Crystal record: Na2ZnVO4 (P-6m2)

The formula and the starting structure were drawn at random, so another structure may well be more stable.

Method
GPAW relaxed the cell in PBE, with GPAW's PBE PAW data sets, plane waves to 800 eV, Gaussian smearing of 0.1 eV. A copy was also relaxed with the machine-learned potential SevenNet-l3i5 and r2SCAN (VASP).

Computing times, on virtual CPUs of a shared server
Method | k-points | One run
PBE (GPAW) | 11×11×3 | 2.4 min on 6 CPUs
r2SCAN (VASP) | 11×11×3 | not given
SevenNet-l3i5 | n/a | under 1 s on 1 CPU
One run is the wall time to compute the 8-atom cell from scratch, at fixed geometry with those k-points, plus any analysis of its bands, orbitals and charges, which differs between methods.

A machine-learned potential finds that this structure, once disturbed, distorts and gains at least 98 meV per atom. The density of states is a broadened average over interpolated bands, and can be 20% or more from the value at the Fermi level itself. PBE often misses the gap of magnetic compounds like this one. The spins were started parallel, and another order may lie lower.

Structure
Hexagonal, P-6m2 (No. 187), with a = 3.472 Å, c = 10.323 Å
O 2i (2/3, 1/3, 0.3278), 1b (0, 0, 1/2), 1a (0, 0, 0)
Na 2g (0, 0, 0.2490)
V 1f (2/3, 1/3, 1/2)
Zn 1e (2/3, 1/3, 0)

Properties
Property | PBE | SevenNet-l3i5 | r2SCAN
Formation energy (eV/atom) | −1.654 | n/a | −1.894
Spin moment per atom (μB) | 0.03 | n/a | 0.03
Volume per atom (Å³) | 13.47 | 13.39 | 12.63
Bulk modulus (GPa) | n/a | 66 | n/a
Density of states at E_F (states/eV per atom) | 0.16 | n/a | 0.14

It has no band gap in PBE, and the states at the Fermi level are mainly V d.

Stability
At 0 K, SevenNet-l3i5 finds a vibration that is very soft or unstable.